Relaxed structures: P4/nmm AgLaOS(001) on F-43m BP(100)

5 cells of AgLaOS(001) on 8 of BP(100), with [2-10] along [001]; the film is strained by −0.1% and −0.1% in the plane and +0.2% along its normal. The learned potential PET-MAD placed the film on the substrate, for up to three pairs of terminations. DFT then relaxed up to 6 Å on each side of the interface, with the rest of the substrate held and the rest of the film rigid, and the same atoms of each slab alone.

The interface (20 Ag, 80 B, 20 La, 20 O, 80 P and 20 S atoms), relaxed in r2SCAN+rVV10:
240
Lattice="6.4021 6.4021 0 -6.4021 6.4021 0 0 0 53.76" pbc="T T F"
B 3.195 3.197 6.653
B -0.006 6.398 6.653
B 6.396 6.398 6.653
B 3.195 9.599 6.653
P -0.001 1.741 6.927
P 0.002 4.653 6.93
P -3.202 4.942 6.927
P 3.2 4.942 6.927
P -3.199 7.854 6.93
P 3.203 7.854 6.93
P -0.001 8.143 6.927
P 0.002 11.055 6.93
B -1.598 1.602 8.126
B 1.6 1.599 8.123
B -4.799 4.803 8.126
B -1.601 4.8 8.123
B 1.603 4.803 8.126
B 4.801 4.8 8.123
B -1.598 8.004 8.126
B 1.6 8.001 8.123
P -1.596 3.201 9.269
P 1.599 3.201 9.268
P -4.797 6.402 9.269
P -1.602 6.402 9.268
P 1.605 6.402 9.269
P 4.8 6.402 9.268
P -1.596 9.603 9.269
P 1.599 9.603 9.268
B 0 0 10.393
B -3.201 3.201 10.393
B 0.001 3.202 10.394
B 3.201 3.201 10.393
B -3.2 6.403 10.394
B 0 6.402 10.393
B 3.202 6.403 10.394
B 0.001 9.604 10.394
P 0 1.601 11.524
P -3.201 4.802 11.524
P 0 4.802 11.524
P 3.201 4.802 11.524
P -3.201 8.003 11.524
P 0 8.003 11.524
P 3.201 8.003 11.524
P 0 11.204 11.524
B -1.601 1.601 12.656
B 1.6 1.601 12.656
B -4.802 4.802 12.656
B -1.6 4.802 12.656
B 1.601 4.802 12.656
B 4.802 4.802 12.656
B -1.601 8.003 12.656
B 1.601 8.003 12.656
P -1.601 3.201 13.788
P 1.6 3.201 13.788
P -4.802 6.402 13.788
P -1.601 6.402 13.788
P 1.6 6.402 13.788
P 4.802 6.402 13.788
P -1.601 9.603 13.788
P 1.601 9.603 13.788
B 0 0 14.919
B -3.201 3.201 14.919
B 0 3.201 14.919
B 3.201 3.201 14.919
B -3.201 6.402 14.919
B 0 6.402 14.919
B 3.201 6.402 14.919
B 0 9.603 14.919
P 0 1.601 16.051
P -3.201 4.802 16.051
P 0 4.802 16.051
P 3.201 4.802 16.051
P -3.201 8.003 16.051
P 0 8.003 16.051
P 3.201 8.003 16.051
P 0 11.204 16.051
B -1.601 1.601 17.183
B 1.601 1.601 17.183
B -4.802 4.802 17.183
B -1.6 4.802 17.183
B 1.601 4.802 17.183
B 4.802 4.802 17.183
B -1.601 8.003 17.183
B 1.601 8.003 17.183
P -1.601 3.201 18.315
P 1.6 3.201 18.315
P -4.802 6.402 18.315
P -1.601 6.402 18.315
P 1.6 6.402 18.315
P 4.802 6.402 18.315
P -1.601 9.603 18.315
P 1.601 9.603 18.315
B 0 0 19.446
B -3.201 3.201 19.446
B 0 3.201 19.446
B 3.201 3.201 19.446
B -3.201 6.402 19.446
B 0 6.402 19.446
B 3.201 6.402 19.446
B 0 9.603 19.446
P 0 1.601 20.578
P -3.201 4.802 20.578
P 0 4.802 20.578
P 3.201 4.802 20.578
P -3.201 8.003 20.578
P 0 8.003 20.578
P 3.201 8.003 20.578
P 0 11.204 20.578
B -1.601 1.601 21.71
B 1.6 1.601 21.71
B -4.802 4.802 21.71
B -1.6 4.802 21.71
B 1.601 4.802 21.71
B 4.802 4.802 21.71
B -1.601 8.003 21.71
B 1.601 8.003 21.71
P -1.587 3.204 22.84
P 1.605 3.203 22.843
P -4.799 6.406 22.848
P -1.598 6.408 22.848
P 1.602 6.399 22.842
P 4.801 6.396 22.848
P -1.6 9.61 22.847
P 1.608 9.611 22.839
B 0.002 0.009 23.981
B -3.184 3.216 23.963
B 0.014 3.206 23.986
B 3.197 3.201 23.983
B -3.198 6.428 23.989
B 0.008 6.399 23.978
B 3.196 6.389 23.983
B 0.008 9.624 23.972
P 0.014 1.609 25.118
P -3.167 4.824 25.098
P 0.004 4.799 25.132
P 3.172 4.78 25.135
P 0.008 8.021 25.076
P 3.222 8.009 25.076
P 0.016 11.223 25.126
P -3.209 8.027 25.151
B -1.584 1.637 26.229
B 4.78 4.811 26.243
B -4.735 4.863 26.245
B -1.562 8.001 26.228
B 1.616 8.008 26.166
B 1.57 1.605 26.328
B -1.585 4.81 26.273
B 1.564 4.767 26.328
P 4.804 6.44 27.34
P 1.607 6.467 27.321
P 1.731 9.605 27.294
P -1.729 3.212 27.407
P -1.551 6.433 27.395
P -1.612 9.589 27.401
P -4.709 6.402 27.467
P 1.465 3.164 27.568
B 0.068 9.958 28.016
B 3.205 6.161 28.192
B -3.093 6.523 28.52
B -0.228 3.06 28.618
Ag -0.071 12.117 29.127
Ag -3.157 8.717 29.21
Ag 0.098 6.737 29.278
Ag 3.093 4.957 29.821
Ag 1.205 9.439 29.782
S -2.802 6.338 30.326
S -0.419 2.687 30.357
S 1.567 7.449 31.218
S 0.391 11.271 31.37
S 3.089 3.451 31.6
La -3.415 3.576 32.7
La 0.548 4.852 32.694
La 4.313 6.084 32.715
La -4.652 7.419 32.673
La -0.797 8.728 32.734
O -1.445 4.218 33.799
O -0.181 0.41 33.912
O -3.981 5.497 33.908
O -0.175 6.757 33.942
O 3.686 8.073 33.88
O 1.074 2.938 33.964
O 2.4 5.513 33.984
O -2.724 8.008 33.968
O 1.13 9.352 33.991
O -1.434 10.637 34.05
La -0.804 2.298 35.174
La 3.037 3.578 35.174
La -2.085 6.139 35.174
La 1.757 7.419 35.174
La 0.476 11.261 35.174
S -3.365 3.578 36.713
S 0.476 4.858 36.713
S 4.317 6.139 36.713
S -4.646 7.419 36.713
S -0.804 8.7 36.713
Ag -0.164 0.377 38.455
Ag 1.116 2.938 38.455
Ag -1.445 4.218 38.455
Ag -4.005 5.499 38.455
Ag 2.397 5.499 38.455
Ag -0.164 6.779 38.455
Ag -2.725 8.059 38.455
Ag 3.677 8.059 38.455
Ag 1.116 9.34 38.455
Ag -1.445 10.62 38.455
S -0.804 2.298 40.197
S 3.037 3.578 40.197
S -2.085 6.139 40.197
S 1.757 7.419 40.197
S 0.476 11.261 40.197
La -3.365 3.578 41.736
La 0.476 4.858 41.736
La 4.317 6.139 41.736
La -4.646 7.419 41.736
La -0.804 8.7 41.736
O -0.163 0.377 42.967
O 1.116 2.939 42.993
O -1.444 4.218 42.967
O -4.005 5.5 42.993
O 2.397 5.499 42.967
O -0.164 6.78 42.993
O -2.724 8.059 42.967
O 3.677 8.06 42.993
O 1.117 9.34 42.967
O -1.445 10.621 42.993
La -0.805 2.296 44.184
La 3.037 3.576 44.184
La -2.085 6.137 44.184
La 1.756 7.417 44.184
La 0.476 11.259 44.184
S -3.356 3.583 45.832
S 0.485 4.863 45.832
S 4.326 6.144 45.832
S -4.637 7.424 45.832
S -0.795 8.704 45.832
Ag 1.085 2.93 47.035
Ag -4.036 5.491 47.035
Ag -0.195 6.771 47.035
Ag 3.646 8.052 47.035
Ag -1.475 10.612 47.035

The strained slab of P4/nmm AgLaOS(001) alone (20 Ag, 20 La, 20 O and 20 S atoms), relaxed in r2SCAN+rVV10:
80
Lattice="6.4021 6.4021 0 -6.4021 6.4021 0 0 0 32" pbc="T T F"
S 3.314 3.761 6.695
Ag -1.177 10.86 7.902
Ag 2.509 5.513 8.025
Ag -2.584 8.291 8.018
Ag -1.259 4.424 8.326
Ag 1.293 9.357 8.288
S -2.027 6.452 9.379
S 1.939 7.343 9.392
S 0.611 11.426 9.352
S -0.578 2.463 9.494
La -4.54 7.532 10.945
La -3.19 3.724 10.985
La 0.583 5.01 11.002
La 4.497 6.369 10.953
La -0.624 8.825 10.996
O -0.014 0.526 12.229
O 1.291 3.095 12.198
O -3.875 5.642 12.211
O 2.561 5.637 12.159
O -0.021 6.929 12.249
O -2.593 8.229 12.152
O 3.829 8.219 12.245
O 1.278 9.472 12.212
O -1.31 10.77 12.158
O -1.313 4.393 12.251
La -0.656 2.45 13.44
La 3.185 3.731 13.44
La -1.937 6.292 13.44
La 1.904 7.572 13.44
La 0.624 11.413 13.44
S -3.217 3.731 14.979
S 0.624 5.011 14.979
S 4.465 6.292 14.979
S -4.498 7.572 14.979
S -0.656 8.852 14.979
Ag -0.016 0.53 16.721
Ag 1.264 3.091 16.721
Ag -1.297 4.371 16.721
Ag -3.857 5.651 16.721
Ag 2.545 5.651 16.721
Ag -0.016 6.932 16.721
Ag -2.577 8.212 16.721
Ag 3.825 8.212 16.721
Ag 1.264 9.493 16.721
Ag -1.297 10.773 16.721
S -0.656 2.45 18.463
S 3.185 3.731 18.463
S -1.937 6.292 18.463
S 1.904 7.572 18.463
S 0.624 11.413 18.463
La -3.217 3.731 20.002
La 0.624 5.011 20.002
La 4.465 6.292 20.002
La -4.498 7.572 20.002
La -0.656 8.852 20.002
O -0.015 0.53 21.233
O -1.296 4.371 21.233
O 2.545 5.651 21.233
O -2.576 8.212 21.233
O 1.265 9.493 21.233
O 1.264 3.092 21.259
O -3.858 5.652 21.259
O -0.016 6.933 21.259
O 3.825 8.213 21.259
O -1.297 10.774 21.259
La -0.657 2.449 22.451
La 3.184 3.729 22.451
La -1.937 6.29 22.451
La 1.904 7.57 22.451
La 0.624 11.411 22.451
S -3.208 3.736 24.098
S 0.633 5.016 24.098
S 4.474 6.296 24.098
S -4.489 7.577 24.098
S -0.648 8.857 24.098
Ag 1.233 3.083 25.301
Ag -3.888 5.644 25.301
Ag -0.047 6.924 25.301
Ag 3.794 8.204 25.301
Ag -1.328 10.765 25.301

The interface (20 Ag, 80 B, 20 La, 20 O, 80 P and 20 S atoms), relaxed in r2SCAN+rVV10:
240
Lattice="6.4021 6.4021 0 -6.4021 6.4021 0 0 0 56" pbc="T T F"
P 0.001 4.794 7.319
P -3.2 7.995 7.319
P 3.202 7.995 7.319
P 0.001 11.196 7.319
B -1.128 4.801 8.788
B 1.129 4.803 8.791
B -4.329 8.002 8.788
B -2.072 8.004 8.791
B 2.073 8.002 8.788
B 4.33 8.004 8.791
B -1.128 11.203 8.788
B 1.129 11.205 8.791
P -1.6 3.201 9.768
P 1.602 3.201 9.766
P -4.801 6.402 9.768
P -1.599 6.402 9.766
P 1.602 6.402 9.768
P 4.803 6.402 9.766
P -1.599 9.603 9.768
P 1.602 9.603 9.766
B 0.001 0.044 10.922
B -3.2 3.245 10.922
B 0.001 3.156 10.923
B 3.202 3.245 10.922
B -3.2 6.357 10.923
B 0.001 6.446 10.922
B 3.202 6.357 10.923
B 0.001 9.558 10.923
P 0.001 4.801 12.034
P -3.2 8.002 12.034
P 3.202 8.002 12.034
P 0.001 11.203 12.034
P 0 1.599 12.073
P -3.201 4.801 12.073
P 3.201 4.801 12.073
P 0 8.002 12.073
B -1.601 1.601 13.185
B 1.6 1.601 13.185
B -4.802 4.802 13.185
B -1.6 4.802 13.185
B 1.601 4.802 13.185
B 4.802 4.802 13.185
B -1.601 8.003 13.185
B 1.601 8.003 13.185
P -1.601 3.201 14.317
P 1.6 3.201 14.317
P -4.802 6.402 14.317
P -1.601 6.402 14.317
P 1.6 6.402 14.317
P 4.802 6.402 14.317
P -1.601 9.603 14.317
P 1.601 9.603 14.317
B 0 0 15.448
B -3.201 3.201 15.448
B 0 3.201 15.448
B 3.201 3.201 15.448
B -3.201 6.402 15.448
B 0 6.402 15.448
B 3.201 6.402 15.448
B 0 9.603 15.448
P 0 1.601 16.58
P -3.201 4.802 16.58
P 0 4.802 16.58
P 3.201 4.802 16.58
P -3.201 8.003 16.58
P 0 8.003 16.58
P 3.201 8.003 16.58
P 0 11.204 16.58
B -1.601 1.601 17.712
B 1.601 1.601 17.712
B -4.802 4.802 17.712
B -1.6 4.802 17.712
B 1.601 4.802 17.712
B 4.802 4.802 17.712
B -1.601 8.003 17.712
B 1.601 8.003 17.712
P -1.601 3.201 18.844
P 1.6 3.201 18.844
P -4.802 6.402 18.844
P -1.601 6.402 18.844
P 1.6 6.402 18.844
P 4.802 6.402 18.844
P -1.601 9.603 18.844
P 1.601 9.603 18.844
B 0 0 19.975
B -3.201 3.201 19.975
B 0 3.201 19.975
B 3.201 3.201 19.975
B -3.201 6.402 19.975
B 0 6.402 19.975
B 3.201 6.402 19.975
B 0 9.603 19.975
P 0 1.601 21.107
P -3.201 4.802 21.107
P 0 4.802 21.107
P 3.201 4.802 21.107
P -3.201 8.003 21.107
P 0 8.003 21.107
P 3.201 8.003 21.107
P 0 11.204 21.107
B -1.601 1.601 22.239
B 1.6 1.601 22.239
B -4.802 4.802 22.239
B -1.6 4.802 22.239
B 1.601 4.802 22.239
B 4.802 4.802 22.239
B -1.601 8.003 22.239
B 1.601 8.003 22.239
P -1.601 3.201 23.371
P 1.6 3.201 23.371
P -4.802 6.402 23.371
P -1.601 6.402 23.371
P 1.6 6.402 23.371
P 4.802 6.402 23.371
P -1.601 9.603 23.371
P 1.601 9.603 23.371
B -0.009 0.017 24.508
B -3.202 3.204 24.506
B 0.01 3.191 24.496
B 3.205 3.206 24.511
B -3.206 6.402 24.502
B 0.005 6.415 24.495
B 3.205 6.416 24.504
B -0.006 9.587 24.512
P -3.207 4.803 25.632
P 0.013 4.806 25.581
P 3.209 4.824 25.633
P -3.196 7.997 25.647
P -0.015 11.208 25.602
P 0.003 1.615 25.681
P 0.01 7.986 25.686
P 3.199 8.013 25.658
B -1.551 4.794 26.694
B 1.593 4.837 26.715
B 1.54 11.198 26.72
B -1.629 1.649 26.817
B -4.767 8.013 26.814
B -1.622 7.955 26.807
B 1.635 8.008 26.843
B -1.587 11.212 26.761
P -1.627 3.299 27.939
P 1.584 3.288 27.879
P -4.762 6.339 27.917
P -1.56 6.299 27.926
P 4.855 6.435 27.935
P -1.602 9.584 27.896
P 1.574 9.661 27.942
P 1.61 6.373 27.981
B 3.207 3.552 28.91
B -3.248 3.876 28.89
B -3.175 5.706 28.856
B 3.268 5.969 28.917
B 0.079 0.196 29.004
B -0.008 3.268 28.951
B -0.047 9.525 29.045
B 0.012 6.373 29.099
P 0.259 1.747 30.152
P -0.446 7.99 30.236
P 3.787 4.8 30.29
P -3.738 4.591 30.581
Ag 0.201 4.789 30.598
Ag -0.072 11.168 30.603
Ag -2.749 6.914 30.716
Ag 2.349 2.932 31.087
Ag -1.686 1.758 31.615
S 0.368 8.43 32.157
S -2.615 3.919 32.318
S 1.371 4.797 32.766
S 5.412 6.041 32.771
S -3.537 7.557 32.96
La -4.907 4.95 34.237
La -1.067 6.183 34.23
La 2.772 7.392 34.236
La -2.347 10.015 34.246
La 0.284 2.316 34.259
O 0.862 6.816 35.449
O 4.694 8.095 35.427
O 2.136 9.361 35.375
O 2.15 2.982 35.537
O -0.446 4.239 35.47
O -2.978 5.516 35.483
O 3.414 5.528 35.5
O -5.532 6.816 35.536
O -1.653 8.104 35.498
O -0.404 10.642 35.468
La -2.335 3.609 36.711
La 1.506 4.89 36.711
La 5.348 6.17 36.711
La -3.615 7.451 36.711
La 0.226 8.731 36.711
S 0.226 2.329 38.251
S -1.054 6.17 38.251
S 2.787 7.451 38.251
S -2.335 10.011 38.251
S 1.506 11.292 38.251
Ag 2.147 2.969 39.993
Ag -0.414 4.25 39.993
Ag -2.975 5.53 39.993
Ag 3.427 5.53 39.993
Ag -5.536 6.811 39.993
Ag 0.866 6.811 39.993
Ag -1.695 8.091 39.993
Ag 4.707 8.091 39.993
Ag 2.147 9.371 39.993
Ag -0.414 10.652 39.993
S -2.335 3.609 41.735
S 1.506 4.89 41.735
S 5.348 6.17 41.735
S -3.615 7.451 41.735
S 0.226 8.731 41.735
La 0.226 2.329 43.274
La -1.054 6.17 43.274
La 2.787 7.451 43.274
La -2.335 10.011 43.274
La 1.506 11.292 43.274
O 2.147 2.969 44.505
O -0.415 4.251 44.53
O -2.974 5.53 44.505
O 3.427 5.531 44.53
O -5.536 6.812 44.53
O 0.867 6.81 44.505
O -1.695 8.092 44.53
O 4.708 8.091 44.505
O 2.146 9.372 44.53
O -0.414 10.652 44.505
La -2.335 3.608 45.722
La 1.506 4.888 45.722
La 5.347 6.168 45.722
La -3.616 7.449 45.722
La 0.225 8.729 45.722
S 0.235 2.334 47.369
S -4.887 4.895 47.369
S -1.046 6.175 47.369
S 2.796 7.455 47.369
S -2.326 10.016 47.369
Ag -0.445 4.242 48.573
Ag 3.396 5.522 48.573
Ag -5.567 6.803 48.573
Ag -1.725 8.083 48.573
Ag 2.116 9.364 48.573
